Relaxed structures from a DFT study of an O vacancy near the interface of HfO2/SiO2 on Si(001)

They can include metastable forms and reference structures, such as a clean host or a free molecule. Learned potentials proposed many of the starting structures, and made any amorphous part.

A periodic cell (H4Hf33O129Si122, charge +1, net moment 1 μB), relaxed in r2SCAN:
288
Lattice="10.8885 0 0 0 10.8885 0 1.0762 -0.3654 37.9438" pbc="T T T"
O 2.846 2.738 0.115
O 8.311 8.119 0.165
Si 9.463 9.267 0.23
Si 4.033 3.855 0.255
Si 2.008 7.052 0.349
Si 1.591 1.733 0.395
Si 4.102 9.393 0.394
Si 7.516 1.8 0.535
Si 7.203 6.969 0.469
Si 9.186 3.587 0.574
Si 0.246 8.156 1.518
Si 2.83 0.06 1.596
Si 5.679 2.788 1.623
Si 8.493 0.029 1.689
Si 3.037 5.472 1.696
Si 5.636 8.202 1.718
Si 0.103 2.777 1.831
Si 8.316 5.393 1.776
Si 4.274 1.395 2.956
Si 1.563 4.175 3.05
Si 9.787 6.811 2.979
Si 1.528 9.546 2.982
Si 7.036 9.588 3.023
Si 6.927 4.118 3.135
Si 4.344 6.82 3.112
Si 9.782 1.313 3.178
Si 5.635 0.05 4.367
Si 8.349 2.731 4.428
Si 2.934 2.761 4.36
Si 0.221 5.514 4.426
Si 2.916 8.212 4.373
Si 8.41 8.19 4.353
Si 0.261 -0.028 4.481
Si 5.653 5.487 4.519
Si 1.611 1.401 5.779
Si 6.977 1.393 5.775
Si 4.255 4.107 5.793
Si 9.734 4.123 5.765
Si 1.569 6.874 5.775
Si 7.063 6.864 5.793
Si 9.737 9.525 5.787
Si 4.288 9.573 5.753
Si 8.367 0.035 7.104
Si 0.22 2.765 7.123
Si 5.633 2.76 7.145
Si 2.918 5.506 7.126
Si 5.67 8.227 7.128
Si 2.958 0.053 7.159
Si 8.401 5.488 7.163
Si 0.211 8.194 7.165
Si 4.306 1.417 8.547
Si 9.723 1.4 8.47
Si 7.002 4.122 8.497
Si 1.566 4.157 8.488
Si 4.299 6.851 8.484
Si 1.576 9.57 8.505
Si 7.03 9.594 8.498
Si 9.748 6.852 8.551
Si 11.064 0.03 9.837
Si 8.359 2.75 9.849
Si 5.701 0.062 9.886
Si 2.933 2.828 9.861
Si 5.65 5.494 9.859
Si 11.118 5.488 9.895
Si 2.965 8.223 9.861
Si 8.375 8.247 9.884
Si 1.532 1.434 11.124
Si 9.702 4.122 11.197
Si 1.605 6.874 11.235
Si 6.986 6.885 11.21
Si 4.357 9.576 11.225
Si 7.044 1.407 11.295
Si 4.307 4.164 11.275
Si 9.717 9.607 11.291
Si 2.972 0.143 12.421
Si 11.017 2.698 12.518
Si 8.374 5.549 12.524
Si 5.676 2.785 12.637
Si 2.972 5.566 12.643
Si 11.137 8.245 12.588
Si 8.349 0.04 12.742
Si 5.69 8.218 12.669
Si 1.526 4.088 13.746
Si 1.669 9.688 13.786
Si 4.301 1.374 13.938
Si 7.024 4.228 13.935
Si 9.759 6.872 13.916
Si 9.72 1.411 14.096
Si 4.258 6.965 14.12
Si 7.028 9.538 14.17
Si 2.659 2.581 15.086
Si 10.938 5.247 15.095
Si 0.575 0.272 15.23
Si 3.311 8.864 15.244
Si 8.619 3.159 15.27
Si 5.939 5.823 15.304
Si 5.131 10.473 15.252
Si 8.303 7.915 15.457
O 1.607 1.467 15.677
O 9.814 4.191 15.747
O 7.112 6.844 15.791
H 0.859 5.891 16.155
O 3.136 3.408 16.42
O 11.243 10.329 16.632
H 5.394 0.019 16.656
O 7.762 2.761 16.65
O 2.572 8.765 16.737
O 5.429 5.287 16.793
O 9.032 8.13 16.928
Si 1.361 9.46 17.581
Si 2.636 3.451 17.951
O 10.138 5.94 17.971
O 1.093 3.963 18.07
Si 7.858 2.903 18.235
Si 9.912 7.54 18.163
O 11.336 8.298 18.244
Si 5.22 4.971 18.31
O 2.888 2.01 18.619
O 9.288 3.529 18.627
O 3.74 4.461 18.648
Si 10.59 4.557 18.683
O 2.017 10.386 18.735
O 6.502 3.835 18.827
O 7.47 1.574 19.014
Si 2.224 0.878 19.566
O 5.744 5.889 19.573
O 9.159 7.706 19.598
O 7.063 9.924 19.676
O 0.765 1.508 19.931
Si 7.754 0.418 20.108
O 9.355 0.401 20.244
O 10.822 4.824 20.246
Si 6.418 4.634 20.426
O 3.068 0.63 20.906
Si 10.546 1.138 21.017
O 7.838 4.616 21.081
Si 9.018 7.865 21.184
Hf 5.961 9.418 21.283
O 5.261 4.004 21.352
O 7.049 0.648 21.567
O 3.363 5.824 21.589
O 7.392 7.903 21.627
O 10.07 2.452 21.9
Hf 9.822 4.506 21.861
O 1.636 7.863 21.938
O 4.351 8.271 21.938
O 9.854 8.991 21.91
O 9.35 6.531 22.103
O 2.848 3.166 22.176
Si 3.888 4.39 22.154
O 11.107 0.271 22.253
Si 3.082 7.278 22.267
O 4.958 10.622 22.662
Hf 3.239 1.034 22.868
O 11.34 4.824 23.138
Hf 11.513 9.218 23.063
Hf 7.575 6.639 23.367
O 2.512 9.967 23.388
Hf 6.527 0.81 23.603
O 1.572 1.81 23.734
O 4.976 2.085 23.7
O 6.459 5.021 23.689
O 3.828 4.664 23.789
Hf 10.445 1.533 23.938
O 8.345 1.961 23.895
O 8.868 4.811 23.939
O 3.294 7.239 23.96
O 5.877 7.565 24.057
Hf 4.403 9.188 24.1
Hf 1.893 3.793 24.182
O 11.443 7.765 24.549
O 10.601 10.589 24.678
Hf 10.415 5.973 24.757
O 8.715 7.395 24.786
O 6.205 10.084 24.84
Hf 7.47 3.57 24.916
Hf 5.028 5.911 24.95
O 3.728 0.408 25.119
O 10.984 3.078 25.236
O 1.374 5.454 25.475
O 6.607 1.581 25.616
O 5.604 4.025 25.801
O 2.738 2.997 25.891
Hf 2.122 7.315 25.924
Hf 4.6 2.201 25.975
O 3.681 8.743 25.983
O 6.705 6.192 26.28
O 3.733 6.023 26.467
O 8.586 9.683 26.501
O 9.792 5.969 26.624
Hf 10.48 10.409 26.744
O 1.436 0.754 26.828
O 7.987 3.677 26.824
Hf 8.264 7.524 26.81
O 1.206 9.074 26.808
Hf 6.774 10.556 26.759
Hf 2.986 10.424 26.871
O 9.911 1.44 26.962
Hf 0.934 2.69 27.138
O 4.773 0.591 27.396
O 6.474 8.703 27.559
Hf 6.476 4.772 27.795
O 5.031 3.17 28.03
O 1.884 6.908 28.018
O 9.883 7.879 28.089
O 7.341 0.964 28.216
O 10.38 3.87 28.187
Hf 8.858 2.44 28.337
O 2.292 3.746 28.292
Hf 3.243 5.518 28.451
O 7.962 6.065 28.512
Hf 9.903 5.796 28.779
O 5.175 6.196 28.8
O 2.719 9.658 28.828
O 10.583 10.314 28.829
Hf 11.651 8.484 28.955
Hf 5.65 1.643 29.231
O 0.928 1.834 29.311
O 7.264 3.389 29.359
Hf 5.735 8.173 29.377
O 5.415 10.361 29.717
O 3.725 1.415 29.862
O 11.081 6.872 30.097
O 9.28 1.86 30.238
Hf 2.37 2.905 30.185
O 2.938 5.042 30.351
O 7.339 8.088 30.367
Hf 3.564 10.268 30.489
Hf 10.88 0.462 30.557
O 9.511 4.634 30.718
O 4.334 8.342 30.821
O 0.877 9.322 30.855
O 5.818 2.468 31.206
Hf 7.901 3.207 31.362
O 1.933 0.811 31.577
O 1.039 3.652 31.598
Si 10.56 4.456 31.931
Si 7.693 8.34 31.927
O 3.473 3.313 32.065
O 7.056 4.888 32.054
Hf 11.152 7.815 32.126
O 9.865 0.067 32.245
O 2.373 7.155 32.243
O 9.158 7.779 32.174
O 7.462 9.896 32.271
Hf 2.496 5.13 32.446
Si 4.816 2.546 32.499
O 7.778 1.656 32.57
O 11.219 5.76 32.606
O 3.201 9.784 32.646
O 6.476 7.545 32.756
Si 8.389 0.204 32.89
O 4.257 1.06 32.87
O 4.707 5.889 32.926
Hf 4.041 7.893 32.938
Si 2.741 0.426 32.966
O 9.745 3.54 33.029
Si 6.358 5.885 33.085
O 5.432 3.273 33.822
O 11.177 8.684 33.901
O 1.925 0.726 34.291
O 2.424 5.163 34.404
O 8.232 0.034 34.513
O 7.173 5.786 34.493
Si 9.969 3.397 34.695
O 3.398 7.581 34.786
O 11.494 2.835 35.03
O 8.766 2.475 35.213
O 9.627 4.875 35.244
O 9.243 7.431 35.213
O 3.473 2.504 35.298
Si 10.737 8.109 35.339
Si 1.945 1.913 35.415
Si 5.099 2.766 35.357
Si 2.424 6.421 35.424
Si 7.794 1.209 35.536
O 6.182 1.537 35.507
Si 8.476 6.021 35.454
O 11.805 6.949 35.701
O 5.426 3.788 36.586
O 10.797 9.202 36.57
O 1.854 1.245 36.889
O 2.861 5.88 36.892
O 8.157 0.766 37.037
O 7.867 5.968 36.958
H 5.827 9.604 37.13
H 10.749 3.647 37.189
O 4.096 7.893 37.851

A periodic cell (H4Hf33O129Si122, charge +1, net moment 1 μB), relaxed in r2SCAN:
288
Lattice="10.8885 0 0 0 10.8885 0 1.0762 -0.3654 37.9438" pbc="T T T"
O 2.862 2.722 0.1
O 8.332 8.099 0.159
Si 9.471 9.26 0.241
Si 4.041 3.848 0.26
Si 1.602 1.726 0.398
Si 2.018 7.047 0.357
Si 4.117 9.38 0.397
Si 7.525 1.794 0.542
Si 7.215 6.961 0.481
Si 9.199 3.578 0.579
Si 0.261 8.152 1.526
Si 2.845 0.05 1.596
Si 5.692 2.783 1.63
Si 8.503 0.021 1.693
Si 3.049 5.463 1.7
Si 5.652 8.195 1.726
Si 0.121 2.769 1.834
Si 8.332 5.383 1.783
Si 4.293 1.382 2.961
Si 9.808 6.798 2.985
Si 1.551 9.535 2.989
Si 7.056 9.576 3.032
Si 6.948 4.105 3.146
Si 1.583 4.162 3.057
Si 4.365 6.805 3.116
Si 9.805 1.299 3.178
Si 5.658 0.038 4.373
Si 2.957 2.749 4.367
Si 8.376 2.714 4.433
Si 0.244 5.501 4.432
Si 2.941 8.197 4.379
Si 8.433 8.177 4.36
Si 0.284 -0.039 4.486
Si 5.675 5.476 4.527
Si 1.638 1.386 5.785
Si 7.01 1.373 5.781
Si 4.281 4.092 5.8
Si 9.764 4.104 5.771
Si 7.09 6.85 5.801
Si 1.598 6.857 5.781
Si 9.765 9.51 5.793
Si 4.317 9.555 5.759
Si 8.397 0.013 7.117
Si 0.252 2.749 7.134
Si 5.671 2.747 7.143
Si 2.945 5.489 7.139
Si 5.701 8.211 7.138
Si 2.99 0.038 7.16
Si 8.431 5.47 7.165
Si 0.242 8.177 7.166
Si 4.351 1.4 8.538
Si 9.756 1.381 8.479
Si 1.599 4.137 8.507
Si 7.039 4.103 8.503
Si 4.336 6.83 8.494
Si 9.784 6.828 8.55
Si 1.611 9.55 8.503
Si 7.066 9.568 8.518
Si 11.104 0.007 9.837
Si 5.741 0.055 9.89
Si 8.396 2.734 9.86
Si 2.995 2.811 9.859
Si 5.692 5.471 9.87
Si 11.142 5.47 9.909
Si 3.001 8.208 9.862
Si 8.413 8.203 9.897
Si 1.599 1.407 11.101
Si 9.726 4.104 11.223
Si 7.034 6.836 11.241
Si 1.644 6.855 11.234
Si 4.399 9.563 11.218
Si 7.081 1.399 11.309
Si 4.366 4.137 11.294
Si 9.76 9.571 11.282
Si 3.016 0.121 12.426
Si 11.105 2.685 12.478
Si 8.376 5.478 12.606
Si 3.023 5.553 12.634
Si 11.177 8.217 12.594
Si 8.397 0.009 12.717
Si 5.736 2.775 12.69
Si 5.735 8.21 12.651
Si 1.589 4.074 13.742
Si 1.721 9.656 13.789
Si 4.338 1.352 13.95
Si 9.801 6.837 13.92
Si 9.829 1.367 14
Si 7.051 4.162 14.106
Si 4.317 6.956 14.088
Si 7.07 9.525 14.156
Si 2.71 2.577 15.105
Si 10.989 5.213 15.094
Si 0.639 0.254 15.217
Si 3.357 8.824 15.238
Si 8.766 3.01 15.276
Si 5.17 10.444 15.253
Si 5.921 5.853 15.397
Si 8.342 7.9 15.432
O 1.648 1.464 15.674
O 9.898 4.127 15.74
O 7.166 6.831 15.796
H 0.9 5.852 16.165
O 3.179 3.406 16.439
O 11.306 10.331 16.636
H 5.441 -0.014 16.657
O 8.209 2.284 16.651
O 2.602 8.719 16.729
O 5.222 5.629 16.871
O 9.078 8.16 16.895
Si 1.409 9.44 17.574
Si 2.739 3.465 17.991
O 6.638 3.821 18.029
O 10.175 5.985 18.016
Si 7.956 2.893 18.126
Si 9.924 7.58 18.15
O 1.213 4.049 18.153
Si 5.416 4.856 18.261
O 11.35 8.328 18.276
O 2.866 1.982 18.615
O 9.378 3.549 18.576
O 3.94 4.321 18.699
Si 10.648 4.582 18.688
O 2.106 10.334 18.742
O 7.475 1.783 19.208
Si 2.233 0.843 19.55
O 9.087 7.839 19.547
O 5.969 5.715 19.556
O 6.765 10.129 19.552
O 0.737 1.393 19.904
Si 7.69 0.48 20.096
O 9.293 0.284 20.212
O 10.812 4.838 20.274
O 3.089 0.634 20.91
Si 10.491 1.063 20.967
Si 6.412 5.036 20.975
O 7.809 4.256 21.077
Si 8.975 7.929 21.136
Hf 5.877 9.486 21.188
O 5.196 4.067 21.478
O 3.265 5.851 21.579
O 7.12 0.433 21.657
O 4.317 8.286 21.703
O 7.389 8.251 21.677
O 10.031 2.392 21.844
Hf 9.72 4.454 21.797
O 9.1 6.495 21.928
O 1.614 7.93 21.896
O 9.905 8.911 21.936
O 11.058 0.241 22.238
O 2.771 3.194 22.204
Si 3.794 4.434 22.176
Si 3.059 7.337 22.193
O 5.011 10.588 22.676
Hf 3.21 1.069 22.863
O 11.239 4.819 23.146
Hf 11.511 9.232 23.068
Hf 7.489 6.68 23.32
O 2.528 9.994 23.367
Hf 6.499 0.877 23.652
O 1.536 1.796 23.723
O 4.928 2.1 23.69
O 6.405 5.054 23.733
O 3.729 4.726 23.813
Hf 10.407 1.539 23.889
O 8.3 2.015 23.895
O 8.801 4.861 23.923
O 3.283 7.332 23.894
O 5.81 7.626 24.009
Hf 1.813 3.81 24.172
Hf 4.352 9.241 24.153
O 11.412 7.778 24.545
Hf 10.357 5.992 24.738
O 8.671 7.422 24.747
O 10.563 10.62 24.68
O 6.242 10.118 24.822
Hf 7.445 3.629 24.933
Hf 4.971 5.954 24.945
O 3.74 0.388 25.124
O 10.938 3.057 25.228
O 1.317 5.47 25.471
O 6.564 1.629 25.631
O 5.555 4.062 25.811
O 2.692 3.001 25.878
Hf 2.068 7.328 25.928
Hf 4.558 2.244 26.007
O 3.649 8.75 26.009
O 6.649 6.237 26.278
O 3.676 6.049 26.456
O 8.558 9.709 26.507
O 9.733 5.991 26.608
Hf 10.451 10.436 26.746
O 1.417 0.768 26.831
O 7.951 3.717 26.837
Hf 8.231 7.545 26.783
O 1.176 9.094 26.808
Hf 6.752 10.585 26.771
Hf 2.958 10.438 26.902
O 9.887 1.46 27
Hf 0.894 2.703 27.139
O 4.742 0.617 27.408
O 6.434 8.739 27.556
Hf 6.435 4.806 27.801
O 4.998 3.186 28.031
O 1.828 6.919 28.009
O 9.849 7.896 28.079
O 7.316 0.992 28.22
O 10.351 3.902 28.18
O 2.265 3.76 28.283
Hf 8.828 2.477 28.356
Hf 3.197 5.539 28.453
O 7.919 6.098 28.505
Hf 9.861 5.824 28.778
O 5.129 6.221 28.792
O 2.691 9.67 28.84
O 10.554 10.329 28.831
Hf 11.61 8.502 28.961
Hf 5.623 1.662 29.244
O 0.898 1.854 29.308
O 7.227 3.418 29.367
Hf 5.708 8.195 29.38
O 5.391 10.384 29.724
O 3.695 1.432 29.861
O 11.041 6.891 30.095
O 9.253 1.885 30.244
Hf 2.34 2.923 30.184
O 2.901 5.061 30.346
O 7.309 8.101 30.373
Hf 3.541 10.286 30.502
Hf 10.853 0.478 30.563
O 9.481 4.655 30.714
O 4.311 8.362 30.822
O 11.73 9.337 30.859
O 5.79 2.485 31.209
Hf 7.871 3.228 31.377
O 1.903 0.824 31.577
O 1.01 3.667 31.594
Si 10.531 4.472 31.928
Si 7.665 8.356 31.934
O 3.447 3.332 32.061
O 7.029 4.908 32.06
Hf 11.124 7.832 32.138
O 9.835 0.083 32.242
O 2.349 7.169 32.243
O 9.13 7.797 32.176
O 7.434 9.913 32.269
Si 4.787 2.562 32.505
Hf 2.468 5.145 32.454
O 7.748 1.668 32.57
O 11.193 5.775 32.602
O 3.172 9.797 32.645
O 6.449 7.562 32.764
Si 8.361 0.218 32.894
O 4.227 1.071 32.856
O 4.683 5.904 32.931
Si 2.711 0.439 32.969
O 9.718 3.553 33.024
Hf 4.015 7.906 32.95
Si 6.334 5.902 33.099
O 5.41 3.281 33.824
O 11.155 8.695 33.908
O 1.9 0.737 34.295
O 2.402 5.175 34.405
O 8.212 0.044 34.513
O 7.154 5.801 34.501
Si 9.951 3.406 34.697
O 3.373 7.591 34.788
O 11.477 2.844 35.024
O 8.747 2.483 35.206
O 9.611 4.885 35.237
O 9.225 7.441 35.214
O 3.456 2.514 35.29
Si 1.929 1.923 35.423
Si 5.084 2.773 35.364
Si 2.404 6.427 35.435
Si 10.718 8.118 35.351
Si 7.779 1.217 35.544
O 6.166 1.542 35.504
Si 8.461 6.031 35.463
O 11.784 6.951 35.699
O 5.422 3.794 36.587
O 10.793 9.208 36.577
O 1.851 1.25 36.892
O 2.85 5.884 36.894
O 8.153 0.772 37.038
O 7.862 5.968 36.967
H 5.842 9.588 37.13
H 10.753 3.637 37.189
O 4.116 7.877 37.848

A periodic cell (H4Hf33O129Si122, charge -1, net moment 1 μB), relaxed in r2SCAN:
288
Lattice="10.8885 0 0 0 10.8885 0 1.0762 -0.3654 37.9438" pbc="T T T"
O 2.865 2.732 0.131
O 8.333 8.113 0.175
Si 9.476 9.271 0.236
Si 4.046 3.857 0.272
Si 1.604 1.736 0.417
Si 2.022 7.056 0.357
Si 4.123 9.392 0.412
Si 7.214 6.975 0.484
Si 7.526 1.803 0.556
Si 9.201 3.585 0.598
Si 0.263 8.16 1.526
Si 2.848 0.059 1.61
Si 5.695 2.793 1.644
Si 8.51 0.027 1.699
Si 3.05 5.474 1.705
Si 5.656 8.204 1.739
Si 8.328 5.394 1.788
Si 0.122 2.776 1.853
Si 4.295 1.39 2.971
Si 9.809 6.808 2.987
Si 1.551 9.54 2.994
Si 7.062 9.585 3.041
Si 1.587 4.172 3.066
Si 4.364 6.813 3.124
Si 9.805 1.303 3.19
Si 6.948 4.115 3.155
Si 5.66 0.044 4.378
Si 8.374 2.72 4.434
Si 2.958 2.756 4.372
Si 0.243 5.509 4.434
Si 2.939 8.204 4.381
Si 8.435 8.182 4.363
Si 0.286 -0.036 4.491
Si 5.672 5.484 4.532
Si 1.639 1.39 5.788
Si 7.011 1.38 5.784
Si 4.281 4.096 5.805
Si 9.763 4.109 5.771
Si 1.598 6.862 5.782
Si 7.091 6.855 5.803
Si 9.767 9.513 5.796
Si 4.316 9.56 5.76
Si 8.397 0.017 7.112
Si 5.671 2.749 7.141
Si 0.25 2.752 7.129
Si 2.943 5.493 7.135
Si 5.699 8.215 7.135
Si 2.99 0.04 7.158
Si 8.43 5.471 7.161
Si 0.242 8.179 7.164
Si 4.35 1.401 8.534
Si 9.753 1.385 8.474
Si 1.595 4.14 8.499
Si 7.038 4.105 8.499
Si 4.334 6.832 8.49
Si 9.782 6.829 8.544
Si 1.611 9.55 8.499
Si 7.065 9.57 8.511
Si 11.099 0.007 9.824
Si 2.993 2.813 9.844
Si 5.739 0.053 9.88
Si 8.392 2.735 9.851
Si 5.69 5.472 9.861
Si 11.137 5.47 9.899
Si 3 8.207 9.854
Si 8.408 8.202 9.884
Si 1.598 1.408 11.08
Si 9.72 4.107 11.213
Si 7.032 6.836 11.232
Si 1.641 6.852 11.223
Si 4.402 9.556 11.21
Si 7.076 1.397 11.299
Si 4.363 4.135 11.281
Si 9.753 9.569 11.267
Si 3.017 0.12 12.4
Si 11.102 2.682 12.45
Si 3.021 5.55 12.619
Si 8.37 5.479 12.597
Si 5.732 8.202 12.646
Si 11.169 8.215 12.575
Si 8.388 0.001 12.702
Si 5.731 2.773 12.676
Si 1.584 4.067 13.715
Si 1.72 9.656 13.756
Si 4.33 1.346 13.932
Si 9.796 6.841 13.91
Si 9.825 1.366 13.966
Si 7.039 4.162 14.092
Si 4.312 6.944 14.083
Si 7.067 9.516 14.153
Si 2.7 2.571 15.085
Si 10.991 5.211 15.068
Si 0.627 0.246 15.182
Si 8.76 3.005 15.243
Si 3.344 8.817 15.213
Si 5.159 10.438 15.236
Si 5.902 5.833 15.412
Si 8.337 7.889 15.44
O 1.637 1.453 15.642
O 9.895 4.123 15.686
O 7.155 6.818 15.759
H 0.911 5.845 16.133
O 3.174 3.411 16.4
H 5.427 -0.017 16.637
O 8.21 2.268 16.6
O 11.274 10.302 16.579
O 2.57 8.703 16.686
O 5.219 5.616 16.879
O 9.055 8.127 16.905
Si 1.375 9.42 17.537
Si 2.75 3.459 17.965
O 6.659 3.815 17.96
O 10.19 5.953 17.972
Si 7.963 2.878 18.089
O 1.227 4.048 18.119
Si 9.91 7.536 18.161
O 11.33 8.306 18.241
Si 5.445 4.844 18.289
O 2.848 1.954 18.538
O 9.405 3.512 18.5
O 3.958 4.282 18.676
Si 10.655 4.554 18.672
O 2.062 10.332 18.681
O 7.487 1.738 19.123
Si 2.203 0.839 19.494
O 5.983 5.698 19.552
O 9.104 7.755 19.564
O 6.844 10.082 19.568
O 0.72 1.405 19.862
Si 7.7 0.474 20.072
O 9.302 0.295 20.216
O 10.805 4.801 20.25
O 3.053 0.619 20.843
Si 10.507 1.056 20.963
O 7.843 4.23 20.987
Si 6.464 5.164 21.071
Si 8.995 7.892 21.162
Hf 5.904 9.462 21.222
O 5.255 4.045 21.473
O 7.094 0.534 21.609
O 3.302 5.815 21.626
O 7.441 8.23 21.694
Hf 9.668 4.426 21.767
O 10.054 2.372 21.852
O 1.631 7.864 21.927
O 4.326 8.286 21.896
O 9.958 8.918 21.865
O 9.182 6.485 21.992
O 11.109 0.232 22.217
O 2.798 3.175 22.182
Si 3.867 4.387 22.184
Si 3.07 7.279 22.265
O 4.947 10.634 22.642
Hf 3.174 1.032 22.788
O 11.24 4.809 23.13
Hf 11.518 9.199 23.058
Hf 7.398 6.559 23.232
O 2.509 9.975 23.338
Hf 6.511 0.844 23.583
O 1.546 1.8 23.722
O 4.893 2.074 23.676
O 3.76 4.653 23.844
Hf 10.416 1.521 23.873
O 8.327 1.96 23.907
O 8.796 4.788 23.9
O 6.399 4.94 23.894
O 3.259 7.266 23.963
Hf 1.793 3.821 24.137
O 5.805 7.539 24.053
Hf 4.361 9.203 24.104
O 11.408 7.782 24.557
Hf 10.327 5.997 24.679
O 8.661 7.387 24.729
O 10.573 10.601 24.675
O 6.212 10.113 24.799
Hf 7.471 3.568 25.003
Hf 4.977 5.903 25.009
O 3.704 0.347 25.087
O 10.919 3.033 25.222
O 1.288 5.463 25.455
O 6.561 1.62 25.578
Hf 4.488 2.214 25.762
O 2.654 3.005 25.886
Hf 2.07 7.3 25.944
O 5.541 3.994 25.992
O 3.648 8.755 25.993
O 6.623 6.26 26.361
O 3.662 6.018 26.487
O 8.546 9.739 26.484
O 9.704 5.959 26.573
Hf 8.24 7.538 26.711
Hf 10.463 10.41 26.736
Hf 6.774 10.63 26.732
O 1.398 0.759 26.83
O 1.207 9.099 26.812
O 7.94 3.722 26.909
Hf 2.966 10.456 26.878
O 9.864 1.431 27.019
Hf 0.874 2.702 27.115
O 4.644 0.862 27.376
O 6.404 8.82 27.533
Hf 6.445 4.876 27.904
O 1.859 6.889 28.031
O 9.911 7.908 27.983
O 7.224 1.07 28.202
O 10.333 3.885 28.184
O 2.174 3.781 28.298
Hf 8.821 2.465 28.367
O 4.837 3.626 28.487
Hf 3.295 5.473 28.472
O 7.969 6.125 28.556
Hf 9.896 5.835 28.717
O 5.149 6.368 28.835
O 2.715 9.684 28.829
O 10.564 10.313 28.837
Hf 11.653 8.49 28.933
Hf 5.542 1.822 29.211
O 0.884 1.844 29.342
O 7.244 3.423 29.404
Hf 5.706 8.314 29.366
O 5.338 10.46 29.681
O 3.666 1.471 29.907
O 11.003 6.927 30.091
Hf 2.316 2.959 30.174
O 9.234 1.85 30.264
O 2.83 5.113 30.363
O 7.323 8.206 30.351
Hf 3.513 10.324 30.504
Hf 10.851 0.466 30.556
O 9.496 4.625 30.736
O 0.898 9.341 30.849
O 4.337 8.438 30.869
O 5.815 2.454 31.245
Hf 7.886 3.215 31.384
O 1.888 0.826 31.612
O 1.023 3.66 31.648
Si 10.542 4.474 31.948
Si 7.669 8.392 31.917
O 3.479 3.378 32.042
O 7.036 4.9 32.075
Hf 11.126 7.847 32.105
O 9.132 7.831 32.174
O 9.847 0.058 32.26
O 2.353 7.192 32.252
O 7.424 9.935 32.318
Hf 2.474 5.165 32.447
Si 4.789 2.578 32.51
O 7.79 1.689 32.633
O 11.198 5.795 32.598
O 6.466 7.569 32.738
O 3.172 9.819 32.694
Si 8.382 0.224 32.919
O 4.201 1.111 32.905
O 4.692 5.925 32.939
Hf 4.021 7.933 32.936
Si 2.697 0.453 32.994
O 9.74 3.572 33.07
Si 6.343 5.919 33.086
O 5.406 3.296 33.84
O 11.164 8.695 33.903
O 1.889 0.756 34.327
O 2.404 5.19 34.414
O 8.245 0.052 34.547
O 7.16 5.827 34.5
Si 9.961 3.427 34.727
O 3.386 7.611 34.8
O 11.485 2.869 35.076
O 9.232 7.457 35.229
O 3.462 2.525 35.332
O 8.765 2.501 35.258
O 9.611 4.903 35.278
Si 10.731 8.128 35.342
Si 1.932 1.939 35.448
Si 5.09 2.782 35.37
Si 2.417 6.447 35.429
O 6.178 1.555 35.519
Si 8.46 6.052 35.465
Si 7.793 1.23 35.559
O 11.796 6.971 35.721
O 5.429 3.798 36.604
O 10.795 9.22 36.577
O 1.853 1.259 36.919
O 2.86 5.898 36.897
O 7.85 5.997 36.972
O 8.145 0.779 37.062
H 5.851 9.602 37.148
H 10.766 3.648 37.215
O 4.123 7.89 37.865
